Relaxed structures: amorphous Fe81B13Y6

A learned potential made each cell by melting and quenching, and DFT then relaxed it at 0 K.

A cell of the glass, with its volume free (B14Fe84Y6), relaxed in r2SCAN:
104
Lattice="10.8213 0 0 0 10.8213 0 0 0 10.8213" pbc="T T T"
Fe 0.966 6.923 0.027
B 3.777 1.636 0.12
Fe 9.424 3.354 0.197
Fe 2.307 3.042 0.475
Y 4.656 9.976 0.498
Fe 3.078 5.324 0.71
Fe 6.901 7.991 0.658
Fe 5.877 1.597 0.865
Fe 0.545 4.638 0.862
Fe 10.331 0.413 0.997
Fe 5.771 5.738 0.981
Fe 7.017 3.759 1.063
Fe 2.046 0.774 1.196
Fe 3.128 7.72 1.216
Fe 8.184 1.516 1.293
Fe 8.081 9.929 1.446
Y 9.157 6.454 1.537
B 5.099 7.571 1.487
Fe 1.137 9.063 1.615
Fe 0.213 2.403 2.122
Fe 4.671 3.783 2.188
Fe 4.055 1.453 2.318
Fe 1.395 6.463 2.338
Fe 8.856 3.599 2.549
Fe 2.32 4.069 2.786
Fe 4.066 6.125 2.824
Fe 6.302 10.757 2.822
Fe 6.591 7.21 2.908
Fe 9.93 9.436 2.871
Fe 4.825 8.799 3.113
Fe 2.903 10.191 3.076
Fe 6.428 2.321 3.242
Fe 0.627 0.328 3.315
Fe 0.028 4.626 3.419
Fe 6.599 4.882 3.378
Fe 9.037 1.103 3.531
B 8.115 10.019 3.78
Fe 2.312 1.89 3.893
Fe 2.7 7.978 3.947
B 1.023 9.205 3.931
B 4.366 2.53 4.067
Fe 8.529 8.052 4.141
Fe 10.804 7.363 4.169
Fe 8.789 5.64 4.375
Fe 2.104 5.85 4.575
Fe 4.67 0.478 4.711
Fe 8.138 3.269 4.755
Fe 6.471 9.039 4.79
Fe 4.193 4.53 4.866
Fe 5.034 6.851 4.858
B 7.121 6.888 5.01
Fe 7.099 0.54 5.096
Fe 0.129 1.886 5.213
B 10.8 5.57 5.22
Fe 1.399 3.835 5.347
Fe 2.171 10.571 5.34
Fe 5.826 2.741 5.591
Fe 4.039 8.916 5.935
Y 10.151 10.053 5.913
Fe 3.29 2.465 6.039
Fe 6.815 5.072 5.951
B 3.239 6.693 6.045
Fe 1.518 8.084 6.045
Fe 8.765 1.647 6.245
Fe 9.827 4.061 6.301
B 5.72 10.184 6.378
Fe 1.059 5.819 6.942
Y 9.148 6.947 6.915
Fe 6.322 7.94 6.862
Fe 3.099 4.673 7.148
Fe 4.019 0.565 7.169
Fe 5.016 6.051 7.165
Fe 1.607 1.171 7.311
B 10.46 1.756 7.376
Fe 7.593 3.32 7.362
Fe 7.641 9.853 7.361
Fe 6.426 1.061 7.503
Fe 0.936 3.442 7.738
Fe 2.182 9.659 7.727
Fe 5.234 3.342 7.954
Fe 3.195 7.365 8.016
Fe 8.836 0.823 8.362
Fe 4.89 9.531 8.372
Fe 0.889 7.551 8.486
Fe 9.541 3.101 8.734
Fe 3.005 2.731 8.921
Fe 6.978 8.383 9.187
Fe 1.881 5.139 9.338
Fe 4.24 5.305 9.314
Y 7.235 5.38 9.33
Fe 10.389 5.385 9.306
Fe 5.048 1.2 9.374
Fe 2.686 0.434 9.53
Fe 0.359 1.352 9.562
Fe 7.28 2.418 9.717
Y 9.792 9.155 9.834
B 0.594 3.497 9.851
Fe 7.168 10.727 9.94
B 2.878 6.875 10.043
Fe 4.868 7.497 10.033
Fe 2.29 8.914 10.034
B 9.089 1.268 10.294
Fe 4.95 3.477 10.545
B 1.08 10.458 10.679

A cell of the glass, with its volume free (B12Fe79Y6), relaxed in r2SCAN:
97
Lattice="10.5836 0 0 0 10.5836 0 0 0 10.5836" pbc="T T T"
Fe 0.475 2.452 0.09
Fe 2.943 8.981 0.22
Fe 7.433 7.049 0.575
Fe 5.13 8.05 0.634
Fe 5.365 0.34 0.663
Fe 8.616 2.844 0.7
Fe 2.756 0.85 0.833
Fe 7.876 0.656 1.009
Y 4.605 5.216 1.158
Fe 1.185 6.264 1.355
Fe 0.742 8.729 1.376
Fe 8.977 9.14 1.391
Fe 2.414 3.001 1.742
Fe 7.772 4.915 1.69
B 4.323 1.995 1.79
Fe 6.314 2.814 1.766
Fe 6.674 9.343 1.888
Fe 9.535 6.705 2
Fe 10.579 4.026 2.065
B 2.377 9.83 2.09
Fe 3.016 7.517 2.423
Y 0.075 0.93 2.523
B 7.849 7.886 2.593
Fe 4.351 9.383 2.591
Fe 5.895 7.14 2.833
Fe 8.351 2.758 3.106
Fe 5.59 0.799 3.208
Fe 3.082 0.97 3.216
Fe 2.322 5.071 3.168
B 0.801 7.492 3.16
B 8.91 4.746 3.431
Fe 7.913 0.223 3.482
Fe 4.444 3.283 3.466
Fe 6.54 4.737 3.732
Fe 9.543 8.678 3.689
Fe 1.483 9.34 3.831
Fe 0.067 5.736 3.909
Fe 8.14 6.6 4.056
Fe 1.916 2.997 4.181
Fe 4.382 5.793 4.193
B 4.563 7.887 4.241
Fe 6.526 8.904 4.407
Fe 10.218 3.339 4.509
Fe 6.561 2.522 4.639
Fe 2.494 7.216 4.771
Fe 4.05 9.866 4.847
B 3.325 4.223 5.024
Fe 1.694 0.94 5.183
Fe 8.726 1.513 5.357
Fe 4.183 1.794 5.377
Fe 0.207 7.589 5.43
B 8.2 9.912 5.377
Fe 6.208 6.712 5.474
Fe 10.294 10.145 5.592
Fe 6.405 0.379 5.766
Fe 1.232 4.986 5.81
Fe 5.314 4.102 6.101
Fe 2.059 9.297 6.144
Y 8.425 4.807 6.212
Fe 8.609 8.051 6.197
Fe 4.254 7.967 6.521
Fe 3.546 5.598 6.629
Fe 2.67 3.177 6.719
Fe 7.08 2.271 7.033
Fe 4.508 10.364 7.105
Fe 1.821 7.084 7.214
Fe 6.667 8.915 7.153
Fe 2.395 0.784 7.431
Fe 8.495 10.566 7.412
Y 10.575 2.215 7.452
Fe 5.561 6.334 7.734
Fe 4.654 2.193 7.813
Fe 10.035 6.792 7.763
Fe 0.201 9.126 7.836
Fe 1.573 4.886 8.226
B 8.757 8.718 8.281
Fe 2.636 9.026 8.432
Fe 7.678 7.017 8.573
Fe 3.972 4.344 8.663
Fe 6.288 0.654 8.836
Fe 5.027 8.841 8.987
Fe 8.386 1.759 9.176
Fe 2.427 2.535 9.2
Fe 3.655 6.736 9.153
Fe 3.811 0.387 9.341
Y 6.722 4.213 9.275
Fe 1.329 0.359 9.625
Fe 1.33 7.043 9.634
B 5.928 6.973 9.698
Fe 9.594 10.324 9.802
B 0.882 9.008 9.862
Fe 7.333 9.231 9.878
Y 9.762 5.023 9.997
Fe 9.647 7.857 10.022
Fe 4.638 2.483 10.342
B 6.69 1.916 10.508
Fe 2.052 4.538 10.512

A cell of the glass, with its volume free (B14Fe83Y6), relaxed in r2SCAN:
103
Lattice="10.7641 0 0 0 10.7641 0 0 0 10.7641" pbc="T T T"
Fe 9.618 2.895 0.137
Fe 10.718 5.174 0.125
Fe 0.055 0.916 0.658
Y 3.031 4.731 0.714
Y 6.107 6.204 0.723
B 8.585 4.952 0.769
Fe 1.411 7.218 0.832
Fe 0.155 9.252 0.76
Fe 2.718 9.508 0.788
Fe 8.466 9.267 0.934
Fe 2.452 1.513 1.217
Fe 5.3 9.471 1.183
Fe 8.246 0.974 1.28
Fe 9.459 6.803 1.461
Fe 0.887 3.215 1.829
Fe 7.738 3.241 1.767
B 1.325 10.642 1.934
Fe 5.637 1.091 1.972
B 7.106 10.23 2.313
Fe 9.792 4.437 2.366
Fe 7.168 8.081 2.538
Y 3.663 7.506 2.746
Fe 1.087 5.806 2.805
Fe 3.467 0.069 2.905
Fe 9.91 10.692 2.872
Fe 3.637 2.814 2.97
Fe 5.095 5.036 2.958
Fe 7.771 5.507 2.991
Fe 10.051 8.313 3.042
Fe 9.693 2.245 3.227
B 3.048 4.949 3.339
Fe 1.469 9.207 3.277
Fe 1.247 1.368 3.394
B 9.855 6.215 3.352
Fe 6.132 3.063 3.525
Fe 7.368 1.055 3.667
B 8.167 3.555 3.803
Fe 5.594 9.729 3.778
B 5.084 1.151 4.077
Fe 1.536 3.873 4.222
Fe 8.091 9.533 4.269
Fe 6.05 6.87 4.376
B 3.369 9.427 4.366
Fe 8.559 7.16 4.646
Fe 9.628 4.746 4.832
Fe 0.317 6.954 4.836
B 8.954 0.624 4.891
Fe 4.308 4.283 4.969
Fe 3.044 2.033 5.133
Fe 6.927 4.666 5.148
Fe 2.66 6.029 5.222
Fe 10.419 9.737 5.167
Fe 1.843 10.686 5.271
Fe 2.095 8.391 5.548
Fe 8.036 2.484 5.67
Fe 4.445 8.211 5.748
Fe 4.182 10.729 5.671
Fe 5.506 2.323 5.812
Fe 6.528 0.16 5.888
Y 0.085 2.208 6.074
Fe 6.774 8.508 6.15
B 9.703 6.366 6.331
Fe 5.094 5.933 6.549
Fe 0.719 5.237 6.656
Fe 7.627 6.349 6.669
Fe 9.136 8.394 6.762
Fe 8.932 0.199 6.974
Fe 8.937 4.401 7.078
Fe 0.634 7.644 7.189
B 5.174 9.676 7.198
Fe 2.318 0.963 7.364
Fe 6.429 3.905 7.467
Fe 2.988 6.853 7.538
Y 3.117 3.667 7.628
Fe 3.003 9.364 7.62
Fe 0.445 10.102 7.559
Fe 6.854 1.472 7.94
Fe 4.617 0.866 7.979
Fe 5.388 7.776 8.144
Fe 7.079 9.84 8.188
B 7.689 7.807 8.251
Fe 8.852 2.415 8.365
Fe 9.866 6.266 8.445
Fe 0.061 3.919 8.677
Fe 6.791 5.933 8.764
Fe 0.209 1.44 8.894
Fe 4.467 5.61 9.066
Fe 9.506 8.778 9.102
Fe 1.539 5.936 9.201
Fe 1.363 8.459 9.385
Fe 4.598 9.652 9.439
Fe 8.416 4.457 9.54
Fe 2.185 0.128 9.602
Fe 8.904 0.307 9.704
B 0.132 10.276 9.681
Fe 6.75 8.488 10.102
Fe 1.57 2.777 10.179
Fe 8.484 6.841 10.211
Fe 3.542 7.574 10.161
Y 5.997 3.045 10.295
B 10.54 7.285 10.317
Fe 6.573 0.216 10.364
Fe 4.224 0.784 10.752

A cell of the glass, with its volume free (B12Fe79Y6), relaxed in r2SCAN:
97
Lattice="10.5919 0 0 0 10.5919 0 0 0 10.5919" pbc="T T T"
Fe 1.578 0.768 0.01
Fe 7.516 4.822 0.01
Fe 3.618 9.918 0.043
Fe 5.135 5.566 0.091
Fe 5.602 1.253 0.413
Fe 8.357 2.457 0.5
Fe 4.897 7.879 0.584
Fe 9.059 6.537 0.728
Fe 9.948 10.544 0.744
B 1.742 7.146 0.893
B 8.587 8.817 1.171
Fe 4.063 3.08 1.37
Fe 7.553 0.304 1.527
Fe 6.481 3.472 1.64
Fe 0.689 5.459 1.556
Fe 3.293 5.976 1.586
Fe 0.02 8.134 1.663
Fe 3.232 0.882 1.826
Fe 2.85 8.633 1.81
Fe 5.092 9.983 2.101
Y 0.486 2.522 2.169
Fe 8.835 4.322 2.218
Fe 6.891 5.983 2.224
Fe 6.834 8.481 2.164
B 9.779 6.256 2.639
B 8.664 7.589 2.601
Fe 4.874 7.248 2.831
Fe 8.285 1.965 2.946
Fe 4.902 4.648 3.014
Fe 5.577 1.776 3.083
Fe 9.057 9.709 3.095
Fe 1.732 6.966 3.207
Fe 2.448 4.393 3.298
Y 1.234 10.113 3.682
Fe 3.233 2.17 3.801
B 3.578 6.051 3.859
Fe 0.209 5.034 3.989
B 5.521 8.801 3.971
Fe 6.879 10.446 3.979
Fe 8.419 5.703 4.216
Fe 10.155 7.562 4.188
Fe 4.111 10.479 4.206
Fe 6.794 3.817 4.315
Fe 7.546 8.087 4.333
Fe 3.503 8.111 4.616
B 7.215 1.787 4.656
Fe 9.069 3.283 4.82
Fe 9.182 0.785 5.06
Fe 4.116 3.951 5.281
Fe 5.232 1.806 5.616
Fe 2.509 5.858 5.597
Y 5.723 6.347 5.595
Fe 9.343 9.054 5.649
Y 1.21 3.132 5.758
B 8.514 6.978 5.764
B 2.749 9.557 5.891
Fe 2.921 0.962 6.022
Fe 1.323 8.005 5.97
Fe 10.324 6.045 6.256
Y 5.78 9.669 6.422
Fe 0.637 10.487 6.491
Fe 7.552 1.891 6.624
Fe 8.222 4.797 6.585
Fe 6.004 3.735 6.996
Fe 3.426 7.753 7.17
Fe 9.782 1.803 7.358
Fe 7.823 7.641 7.542
Fe 8.582 10.2 7.468
Fe 3.741 2.973 7.551
B 3.961 0.896 7.736
Fe 1.611 5.942 7.796
Fe 10.334 8.135 7.822
Fe 4.13 5.389 7.953
Fe 10.459 4.151 8.086
Fe 2.513 9.854 8.122
Fe 1.67 1.635 8.167
Fe 5.885 1.54 8.304
B 1.669 7.921 8.393
Fe 6.583 5.509 8.456
Fe 5.397 7.601 8.604
Fe 8.103 3.341 8.708
B 7.136 9.141 8.737
Fe 8.991 5.979 8.812
Fe 4.931 9.955 8.862
Fe 10.553 10.483 8.873
Fe 7.998 0.691 9.446
Fe 5.446 3.484 9.614
Fe 3.672 1.571 9.682
Fe 10.32 2.123 9.738
Fe 3.116 7.192 9.694
Fe 9.067 8.702 9.745
Fe 0.496 6.642 9.884
Y 2.268 4.09 9.998
Fe 7.127 7.273 10.197
Fe 1.25 8.918 10.292
Fe 9.923 4.342 10.479
Fe 6.465 9.584 10.559
